Relaxed structures from a DFT study of randomly placed Mo vacancies in Mo3Al (Pm-3n); 3.1 per 100 lattice sites, or 4% of the Mo sites

They can include metastable forms, forms that only their symmetry keeps from distorting, and reference structures, such as a clean host or a free molecule. Many lattices were held, and may come from another functional. Learned potentials proposed many of the starting structures, and made any amorphous part.

A periodic cell (48 Al and 138 Mo atoms), relaxed in PBEsol with the lattice free:
186
Lattice="-0.0043 -9.7776 -9.8035 -0.0032 -9.7781 9.8041 -14.6635 -0.0055 -0.0009" pbc="T T T"
Al -7.357 -12.217 -7.35
Mo -8.652 -9.781 -7.368
Mo -6.155 -9.792 -7.357
Mo -3.654 -9.777 -7.36
Al -12.193 -7.41 -7.393
Al -7.327 -7.359 -7.351
Mo -13.345 -9.872 -7.313
Mo -1.143 -9.803 -7.347
Mo -14.612 -7.347 -6.25
Mo -9.796 -12.212 -6.127
Mo -4.89 -12.234 -6.135
Mo -0.028 -12.193 -6.14
Mo -9.767 -7.324 -6.133
Mo -4.875 -7.345 -6.139
Al -9.851 -9.787 -4.973
Al -14.604 -14.641 -4.903
Al -9.851 -14.608 -4.902
Mo -2.436 -13.455 -4.893
Mo -7.345 -13.45 -4.911
Mo -12.267 -11.132 -4.893
Mo -7.359 -11.002 -4.904
Mo -2.428 -11.006 -4.923
Al -14.651 -9.779 -4.924
Al -4.899 -9.789 -4.922
Mo -12.245 -8.619 -4.902
Mo -7.354 -8.568 -4.897
Mo -2.44 -8.558 -4.936
Mo -12.215 -6.137 -4.929
Mo -7.336 -6.117 -4.905
Mo -2.447 -6.126 -4.915
Al -14.662 -4.918 -4.895
Al -9.78 -4.895 -4.893
Al -4.889 -4.896 -4.9
Mo -9.752 -12.182 -3.676
Mo -4.888 -12.228 -3.68
Mo -0.018 -12.211 -3.681
Mo -9.785 -7.361 -3.685
Mo -0.002 -7.357 -3.744
Mo -4.875 -7.347 -3.684
Al -2.449 -17.109 -2.45
Mo -8.572 -14.667 -2.456
Mo -6.122 -14.668 -2.454
Al -12.221 -12.303 -2.501
Al -7.336 -12.224 -2.453
Mo -13.44 -9.806 -2.45
Mo -11.005 -9.813 -2.458
Mo -8.568 -9.781 -2.473
Mo -3.667 -9.807 -2.496
Mo -1.218 -9.814 -2.497
Al -12.229 -7.357 -2.475
Al -7.336 -7.336 -2.451
Mo -13.445 -4.899 -2.452
Mo -3.661 -4.92 -2.457
Al -12.239 -17.18 -2.382
Mo -13.442 -14.723 -2.392
Mo -11.019 -14.732 -2.412
Mo -3.671 -14.661 -2.447
Mo -1.221 -14.657 -2.433
Al -2.447 -12.223 -2.44
Mo -6.113 -9.778 -2.447
Al -2.435 -7.39 -2.413
Mo -11.004 -4.888 -2.445
Mo -8.56 -4.89 -2.445
Mo -6.11 -4.894 -2.441
Mo -1.213 -4.918 -2.447
Al -2.446 -2.467 -2.441
Al -12.222 -2.446 -2.447
Al -7.33 -2.447 -2.449
Mo -9.759 -17.102 -1.216
Mo -4.898 -17.114 -1.218
Mo -0.041 -17.064 -1.174
Mo -14.645 -12.235 -1.217
Mo -9.799 -12.237 -1.226
Mo -4.898 -12.199 -1.222
Mo -14.636 -7.299 -1.233
Mo -9.786 -7.334 -1.23
Mo -4.911 -7.304 -1.227
Mo -4.883 -2.461 -1.223
Mo -9.77 -2.415 -1.22
Mo -0.006 -2.433 -1.217
Al -14.631 -19.476 0.05
Al -9.86 -19.517 0.027
Mo -7.349 -18.346 -0.008
Mo -2.465 -18.337 -0.024
Mo -12.216 -15.957 -0.013
Mo -7.338 -15.891 0.008
Mo -2.482 -15.885 -0.028
Al -9.795 -14.672 0.01
Al -4.891 -14.649 0.001
Mo -12.238 -13.507 0.013
Mo -7.34 -13.445 -0.002
Mo -2.438 -13.388 0.002
Mo -12.239 -11.01 -0.02
Mo -7.318 -10.993 0.001
Mo -2.445 -10.919 -0.003
Al -9.783 -9.786 -0.004
Al -4.825 -9.718 -0.004
Al -0.06 -9.729 -0.013
Mo -12.225 -8.563 0.003
Mo -7.338 -8.559 0.002
Mo -2.41 -6.183 -0.01
Mo -12.193 -6.111 -0.04
Mo -7.342 -6.109 0.005
Al -9.785 -4.87 0.014
Al -4.86 -4.893 0.01
Mo -7.338 -3.667 0.012
Mo -2.416 -3.727 -0.002
Mo -12.2 -3.608 -0.02
Mo -12.268 -1.167 -0.012
Mo -7.357 -1.215 -0.001
Mo -2.413 -1.228 0.009
Al -4.889 -0.014 0.01
Al -0.015 -14.708 0.066
Al -14.614 -4.886 0.061
Mo -9.741 -17.079 1.231
Mo -4.889 -17.119 1.23
Mo -14.66 -12.209 1.217
Mo -9.786 -12.229 1.227
Mo -4.896 -12.197 1.222
Mo -9.808 -7.329 1.227
Mo -4.913 -7.299 1.226
Mo -0.004 -7.329 1.216
Mo -4.883 -2.457 1.228
Mo -9.785 -2.422 1.227
Mo -0.003 -2.429 1.215
Al -2.374 -17.115 2.399
Mo -3.668 -14.675 2.447
Al -12.226 -12.219 2.446
Al -2.448 -12.217 2.441
Mo -13.443 -9.766 2.442
Mo -6.114 -9.769 2.444
Al -2.445 -7.365 2.395
Mo -11.073 -4.917 2.427
Mo -6.114 -4.884 2.443
Al -12.208 -2.465 2.446
Al -2.433 -2.469 2.442
Mo -13.442 -14.678 2.486
Mo -11.015 -14.689 2.473
Mo -8.569 -14.678 2.454
Mo -6.115 -14.672 2.451
Mo -1.225 -14.635 2.481
Al -7.339 -12.225 2.452
Mo -8.56 -9.773 2.452
Mo -3.667 -9.8 2.481
Mo -1.222 -9.794 2.478
Mo -11.015 -9.748 2.457
Al -12.288 -7.265 2.452
Al -7.352 -7.32 2.451
Mo -8.627 -4.88 2.461
Mo -3.61 -4.908 2.459
Mo -1.127 -4.893 2.476
Mo -14.665 -12.227 3.677
Mo -9.786 -12.218 3.682
Mo -4.89 -12.222 3.677
Mo -9.803 -7.308 3.677
Mo -4.877 -7.329 3.675
Mo -0.043 -7.321 3.675
Mo -12.229 -13.453 4.897
Mo -7.335 -13.446 4.904
Mo -2.443 -13.449 4.902
Mo -12.227 -10.991 4.908
Mo -7.339 -10.996 4.902
Mo -2.438 -10.997 4.911
Al -14.658 -9.757 4.913
Al -9.786 -9.755 4.903
Al -4.887 -9.775 4.908
Mo -7.334 -8.552 4.898
Mo -12.231 -8.492 4.902
Mo -2.439 -8.547 4.911
Mo -7.364 -6.101 4.895
Mo -2.417 -6.108 4.903
Al -4.887 -4.895 4.892
Mo -12.192 -6.083 4.954
Mo -9.784 -12.218 6.128
Mo -4.886 -12.226 6.126
Mo -0.005 -12.217 6.129
Mo -9.798 -7.309 6.133
Mo -4.894 -7.33 6.128
Mo -0.002 -7.307 6.185
Mo -11.001 -9.8 7.327
Mo -13.449 -9.803 7.356
Mo -8.564 -9.781 7.367
Mo -6.112 -9.778 7.357
Mo -3.665 -9.782 7.363
Mo -1.217 -9.79 7.379
Al -7.339 -7.335 7.351

A periodic cell (48 Al and 138 Mo atoms), relaxed in PBEsol with the lattice free:
186
Lattice="4.8821 -9.8063 4.8932 14.6556 4.9097 0.0038 0.0037 4.91 14.6893" pbc="T T T"
Mo 9.744 2.439 1.221
Mo 14.649 2.447 1.23
Al 2.435 -2.47 2.446
Mo 1.213 0 2.45
Mo 10.984 -0.003 2.427
Al 7.285 2.524 2.45
Al 12.193 2.481 2.45
Mo 13.419 4.937 2.445
Al 7.337 -2.457 2.462
Mo 3.65 -0.02 2.45
Mo 6.111 -0.022 2.453
Mo 8.55 0.015 2.453
Mo 13.435 0.038 2.505
Mo 15.864 -0.007 2.475
Mo 14.669 -2.439 3.59
Mo 4.883 -2.466 3.675
Mo 9.79 -2.47 3.682
Mo 4.871 2.35 3.651
Mo 14.653 2.448 3.676
Mo 9.752 2.463 3.665
Mo 17.139 -1.233 4.844
Mo 7.322 -8.596 4.908
Mo 7.313 -6.132 4.876
Mo 12.22 -6.124 4.861
Al 4.897 -4.912 4.915
Al 14.645 -4.881 4.91
Mo 2.481 -3.682 4.878
Mo 7.315 -3.685 4.885
Mo 12.22 -3.677 4.855
Mo 17.105 -3.663 4.898
Mo 2.439 -1.232 4.911
Mo 7.332 -1.224 4.918
Mo 12.24 -1.217 4.877
Al 4.887 -0.015 4.905
Al 9.798 0.026 4.89
Mo 2.431 1.223 4.879
Mo 7.339 1.231 4.879
Mo 12.242 1.237 4.89
Mo 7.336 3.691 4.912
Mo 12.204 3.699 4.901
Al 14.647 4.912 4.904
Al 14.722 0.003 4.965
Al 9.765 -4.902 5.093
Mo 9.759 -7.465 6.135
Mo 4.873 -7.377 6.118
Mo 14.62 -2.455 6.059
Mo 4.883 -2.443 6.127
Mo 9.782 -2.336 6.136
Mo 4.885 2.475 6.099
Mo 9.78 2.466 6.122
Mo 14.632 2.494 6.137
Al 7.331 -7.296 7.34
Mo 3.667 -4.901 7.342
Mo 6.113 -4.904 7.342
Mo 13.356 -4.884 7.33
Mo 15.824 -4.881 7.344
Al 7.358 -2.522 7.346
Al 12.191 -2.478 7.319
Al 17.033 -2.363 7.332
Mo 3.66 -0.015 7.347
Mo 6.119 -0.01 7.346
Mo 8.549 0.017 7.343
Mo 11.061 0.022 7.342
Mo 13.499 0.003 7.337
Al 2.449 2.447 7.341
Al 7.333 2.453 7.337
Mo 8.543 4.917 7.339
Al 2.403 -2.522 7.355
Mo 1.225 0.002 7.358
Al 12.215 2.465 7.35
Mo 10.983 4.931 7.363
Mo 13.436 4.929 7.361
Mo 9.787 -2.337 8.542
Mo 4.87 -7.366 8.56
Mo 14.609 -2.463 8.552
Mo 4.886 -2.433 8.568
Mo 4.889 2.45 8.552
Mo 9.781 2.476 8.572
Mo 14.623 2.509 8.578
Mo 14.663 7.383 8.58
Al 9.764 -4.898 9.599
Al 14.717 0.027 9.733
Mo 7.311 -6.126 9.805
Al 4.898 -4.898 9.773
Al 14.646 -4.886 9.783
Mo 7.313 -3.675 9.808
Mo 12.22 -3.667 9.792
Mo 17.088 -3.655 9.771
Mo 2.432 -1.224 9.809
Mo 7.332 -1.217 9.769
Mo 12.249 -1.21 9.779
Mo 17.134 -1.203 9.819
Al 4.888 0.003 9.798
Al 9.797 0.026 9.79
Mo 2.44 1.226 9.799
Mo 7.338 1.232 9.803
Mo 12.246 1.246 9.805
Mo 17.137 1.244 9.831
Mo 2.438 3.683 9.8
Mo 7.304 3.686 9.764
Mo 12.195 3.712 9.792
Al 4.885 4.901 9.793
Al 9.724 4.931 9.842
Al 14.633 4.932 9.825
Mo 12.193 6.203 9.793
Mo 4.885 -7.346 11.011
Mo 4.877 -2.451 11.025
Mo 9.772 -2.466 10.994
Mo 14.66 -2.418 11.006
Mo 4.903 2.445 11.018
Mo 9.8 2.446 11.023
Mo 14.662 7.381 11.025
Mo 14.662 2.468 11.075
Mo 6.114 -4.899 12.249
Mo 8.567 -4.9 12.207
Mo 10.976 -4.898 12.209
Al 7.334 -2.442 12.235
Al 12.212 -2.44 12.227
Mo 3.659 -0.02 12.245
Mo 6.119 0.017 12.248
Mo 8.554 0.006 12.236
Mo 10.998 0.012 12.235
Mo 13.451 0.006 12.244
Mo 15.874 -0.009 12.246
Mo 18.322 -0.017 12.215
Al 2.457 2.439 12.249
Al 7.381 2.513 12.244
Al 12.22 2.479 12.232
Mo 3.72 4.898 12.244
Mo 6.184 4.901 12.243
Mo 10.915 4.921 12.23
Al 12.22 7.357 12.237
Al 17.096 -2.435 12.253
Al 17.094 2.408 12.313
Mo 13.379 4.926 12.26
Mo 15.87 4.897 12.266
Mo 9.773 -2.449 13.45
Mo 4.919 -2.416 13.467
Mo 14.645 -2.421 13.47
Mo 4.902 2.436 13.46
Mo 9.799 2.425 13.467
Mo 14.62 2.52 13.505
Mo 14.656 7.332 13.474
Mo 9.8 7.406 13.455
Al 9.707 4.915 14.623
Al 4.831 -4.853 14.683
Mo 7.34 -3.681 14.688
Mo 12.18 -3.666 14.656
Mo 7.336 -1.227 14.698
Mo 12.227 -1.212 14.694
Mo 17.086 -1.118 14.705
Al 4.875 0.002 14.7
Al 9.775 -0.001 14.7
Al 14.682 0.091 14.722
Mo 2.422 1.162 14.691
Mo 7.334 1.223 14.687
Mo 12.196 1.239 14.656
Mo 2.451 3.666 14.687
Mo 7.298 3.678 14.72
Mo 12.15 3.693 14.661
Mo 17.1 3.651 14.658
Al 4.883 4.883 14.674
Mo 7.297 6.133 14.739
Mo 12.192 6.14 14.703
Mo 12.205 8.598 14.693
Al 14.662 9.8 14.687
Al 14.623 4.858 14.751
Mo 9.791 -2.45 15.926
Mo 4.909 -2.426 15.911
Mo 14.675 -2.401 15.907
Mo 4.882 2.44 15.918
Mo 9.772 2.47 15.932
Mo 6.107 -4.91 17.121
Al 7.347 -2.467 17.143
Al 12.258 -2.513 17.137
Mo 6.119 -0.005 17.141
Mo 13.426 -0.013 17.148
Al 17.075 2.417 17.064
Al 12.276 2.465 17.084
Mo 3.659 -0.026 17.153
Mo 8.577 -0.003 17.167
Mo 10.987 0.003 17.165
Mo 15.862 -0.035 17.188
Mo 18.321 -0.009 17.157
Mo 4.879 -2.45 18.352
Mo 9.788 -2.42 18.374

A periodic cell (48 Al and 138 Mo atoms), relaxed in PBEsol with the lattice free:
186
Lattice="0.001 -9.7811 -9.795 0.0008 -9.781 9.7949 -14.6749 -4.8891 0.0001" pbc="T T T"
Mo -9.818 -12.25 -8.565
Mo -4.908 -12.205 -8.574
Al -2.461 -12.207 -7.35
Mo -6.17 -9.767 -7.37
Mo -3.719 -9.768 -7.356
Mo -13.464 -14.672 -7.344
Mo -11.005 -14.676 -7.342
Mo -8.555 -14.68 -7.343
Al -12.25 -12.212 -7.348
Al -7.393 -12.152 -7.342
Mo -1.247 -9.745 -7.347
Mo -9.817 -12.253 -6.123
Mo -4.911 -12.236 -6.118
Mo -0.014 -12.25 -6.123
Mo -0.023 -7.348 -6.127
Al -4.889 -14.765 -4.967
Al -9.733 -9.773 -4.967
Mo -12.229 -18.417 -4.901
Mo -12.233 -15.95 -4.898
Al -9.788 -14.691 -4.896
Mo -12.236 -13.459 -4.904
Mo -7.328 -13.456 -4.913
Mo -2.445 -13.464 -4.901
Mo -12.217 -10.998 -4.897
Mo -7.305 -11.003 -4.864
Mo -2.458 -11.01 -4.903
Al -4.889 -9.777 -4.913
Al -0.004 -9.801 -4.899
Mo -7.301 -8.56 -4.874
Mo -2.451 -8.551 -4.921
Mo -2.419 -6.109 -4.88
Mo -7.343 -15.907 -4.846
Mo -9.751 -17.137 -3.666
Mo -4.888 -12.252 -3.679
Mo -0.014 -12.252 -3.677
Mo -9.787 -12.219 -3.68
Mo -9.781 -7.332 -3.673
Mo -4.889 -7.327 -3.68
Mo -0.006 -7.339 -3.673
Mo -4.865 -17.102 -3.634
Mo -8.558 -19.545 -2.453
Al -12.222 -17.115 -2.461
Mo -13.452 -14.684 -2.454
Mo -6.096 -14.656 -2.477
Mo -1.224 -14.663 -2.479
Mo -3.68 -14.639 -2.511
Al -12.234 -12.232 -2.45
Al -7.341 -12.232 -2.453
Mo -13.452 -9.775 -2.451
Mo -10.999 -9.78 -2.473
Mo -8.563 -9.778 -2.454
Al -12.229 -7.313 -2.456
Mo -6.103 -4.89 -2.463
Mo -1.222 -4.889 -2.453
Mo -13.452 -19.526 -2.41
Mo -10.995 -19.532 -2.399
Al -7.245 -17.118 -2.386
Mo -10.998 -14.678 -2.449
Mo -8.551 -14.692 -2.449
Al -2.452 -12.236 -2.434
Mo -6.115 -9.782 -2.439
Mo -3.671 -9.786 -2.444
Mo -1.227 -9.794 -2.447
Al -7.328 -7.334 -2.435
Al -2.458 -7.34 -2.44
Mo -3.671 -4.888 -2.446
Al -2.494 -17.07 -2.349
Mo -14.645 -22.025 -1.229
Mo -9.778 -17.125 -1.227
Mo -0.001 -12.263 -1.222
Mo -9.777 -12.234 -1.227
Mo -4.906 -12.248 -1.211
Mo -9.783 -7.331 -1.222
Mo -4.89 -7.34 -1.183
Mo -0.008 -7.344 -1.22
Mo -0.01 -2.43 -1.224
Al -4.878 -19.503 -0.058
Mo -12.235 -23.213 -0.015
Mo -12.217 -20.779 0.001
Mo -7.296 -20.764 -0.022
Al -0.017 -19.553 -0.002
Mo -12.231 -18.349 0.004
Mo -7.329 -18.337 0.006
Mo -12.227 -15.896 0
Mo -7.341 -15.904 0.036
Al -9.763 -14.672 0.004
Al -4.839 -14.743 -0.028
Al -0.041 -14.731 0.011
Mo -7.302 -13.463 -0.01
Mo -2.416 -13.536 -0.001
Mo -12.227 -13.444 0.013
Mo -2.444 -11.078 0.014
Mo -12.229 -11.011 -0.004
Mo -7.333 -11.01 -0.001
Al -9.783 -9.784 -0.006
Al -4.88 -9.782 -0.005
Al -0.004 -9.807 -0.002
Mo -12.234 -8.553 -0.006
Mo -7.34 -8.558 0.019
Mo -2.438 -8.57 0.015
Mo -12.231 -6.106 0.001
Mo -7.344 -6.11 0.018
Mo -2.441 -6.118 0.016
Al -9.783 -4.884 -0.002
Al -4.895 -4.895 -0.012
Al -0.006 -4.889 -0.004
Mo -7.336 -3.659 0.012
Mo -2.45 -3.657 -0.001
Mo -2.464 -1.154 0.005
Al -9.735 -19.558 0.07
Mo -2.439 -18.265 0.066
Mo -4.967 -17.187 1.201
Mo -9.807 -17.091 1.228
Mo -0.012 -17.136 1.232
Mo -0.009 -12.257 1.227
Mo -9.785 -12.231 1.221
Mo -4.917 -12.24 1.225
Mo -9.765 -7.336 1.233
Mo -0.008 -7.345 1.23
Mo -0.01 -2.433 1.225
Mo -4.888 -7.331 1.293
Mo -13.447 -19.56 2.445
Al -2.509 -17.02 2.423
Mo -13.443 -14.654 2.439
Mo -10.995 -14.651 2.44
Mo -8.487 -14.679 2.448
Mo -6.017 -14.69 2.414
Al -7.333 -12.243 2.445
Mo -13.456 -9.752 2.42
Mo -11.004 -9.755 2.421
Mo -6.103 -9.812 2.407
Mo -3.662 -9.822 2.411
Mo -1.233 -9.803 2.444
Mo -3.674 -4.862 2.407
Mo -6.121 -4.837 2.414
Mo -10.936 -19.554 2.452
Al -7.393 -17.165 2.462
Al -12.241 -17.113 2.455
Mo -1.249 -14.636 2.467
Al -2.498 -12.304 2.453
Al -12.223 -12.177 2.506
Mo -8.555 -9.77 2.462
Al -12.226 -7.332 2.458
Al -7.267 -7.332 2.507
Al -2.503 -7.344 2.498
Mo -1.228 -4.898 2.457
Mo -4.925 -17.122 3.61
Mo -9.819 -17.077 3.672
Mo -9.737 -12.257 3.673
Mo -4.916 -12.194 3.676
Mo -0.01 -12.225 3.671
Mo -9.769 -7.364 3.675
Mo -0.022 -7.368 3.668
Al -4.839 -14.664 4.836
Al -4.894 -9.675 4.831
Al -14.653 -19.564 4.882
Mo -12.213 -18.332 4.898
Mo -7.315 -15.893 4.892
Mo -12.226 -15.834 4.893
Al -14.664 -14.674 4.894
Al -9.773 -14.67 4.888
Mo -7.308 -13.45 4.904
Mo -12.22 -13.372 4.897
Mo -2.404 -13.445 4.928
Mo -7.316 -10.992 4.89
Mo -2.46 -10.993 4.887
Al -14.611 -9.838 4.9
Al -9.844 -9.839 4.904
Mo -7.371 -8.554 4.944
Mo -2.426 -6.128 4.937
Mo -2.433 -8.531 4.954
Mo -14.67 -17.108 6.123
Mo -9.754 -12.26 6.125
Mo -4.884 -12.205 6.11
Mo -0.055 -7.37 6.124
Mo -8.553 -14.669 7.342
Mo -11.004 -14.645 7.348
Al -12.232 -12.166 7.283
Al -7.335 -12.219 7.348
Mo -6.108 -9.791 7.307
Mo -3.679 -9.755 7.299
Mo -1.234 -9.744 7.34
Mo -13.45 -14.643 7.354
Al -2.448 -12.202 7.352
Mo -9.789 -12.205 8.576
Mo -4.887 -12.21 8.571
